Relaxed crystal structures

CaMg2Ge2 (I4/mmm), relaxed in r2SCAN:
{"group": "I4/mmm", "cell": {"a": 4.406, "c": 11.404}, "sites": [["Ca", "2a", 0, 0, 0], ["Mg", "4d", 0, 0.5, 0.25], ["Ge", "4e", 0, 0, 0.3898]]}

CaY2Ge (R-3m), relaxed in r2SCAN:
{"group": "R-3m", "cell": {"a": 4.085, "c": 29.203}, "sites": [["Ge", "3a", 0, 0, 0], ["Ca", "3b", 0, 0, 0.5], ["Y", "6c", 0, 0, 0.2794]]}

CaY2Ge (R-3m), no spin, relaxed in r2SCAN:
{"group": "R-3m", "cell": {"a": 4.064, "c": 29.489}, "sites": [["Ge", "3a", 0, 0, 0], ["Ca", "3b", 0, 0, 0.5], ["Y", "6c", 0, 0, 0.2794]]}

Li7CaGe2 (R-3m), relaxed in r2SCAN:
{"group": "R-3m", "cell": {"a": 4.519, "c": 30.411}, "sites": [["Li", "3a", 0, 0, 0], ["Li", "6c", 0, 0, 0.085], ["Li", "6c", 0, 0, 0.2329], ["Li", "6c", 0, 0, 0.3106], ["Ge", "6c", 0, 0, 0.3983], ["Ca", "3b", 0, 0, 0.5]]}

CaIn6Ge2 (P4/mmm), no spin, relaxed in r2SCAN:
{"group": "P4/mmm", "cell": {"a": 4.379, "c": 11.988}, "sites": [["Ca", "1a", 0, 0, 0], ["Ge", "2h", 0.5, 0.5, 0.1034], ["In", "4i", 0, 0.5, 0.2689], ["In", "1b", 0, 0, 0.5], ["In", "1d", 0.5, 0.5, 0.5]]}

CaHg2Ge2 (I4/mmm), relaxed in r2SCAN:
{"group": "I4/mmm", "cell": {"a": 4.636, "c": 11.014}, "sites": [["Ca", "2a", 0, 0, 0], ["Hg", "4d", 0, 0.5, 0.25], ["Ge", "4e", 0, 0, 0.3903]]}

CaCd4Ge3 (P4/mmm), no spin, relaxed in r2SCAN:
{"group": "P4/mmm", "cell": {"a": 4.547, "c": 8.931}, "sites": [["Ca", "1a", 0, 0, 0], ["Ge", "2h", 0.5, 0.5, 0.1374], ["Cd", "4i", 0, 0.5, 0.3136], ["Ge", "1b", 0, 0, 0.5]]}
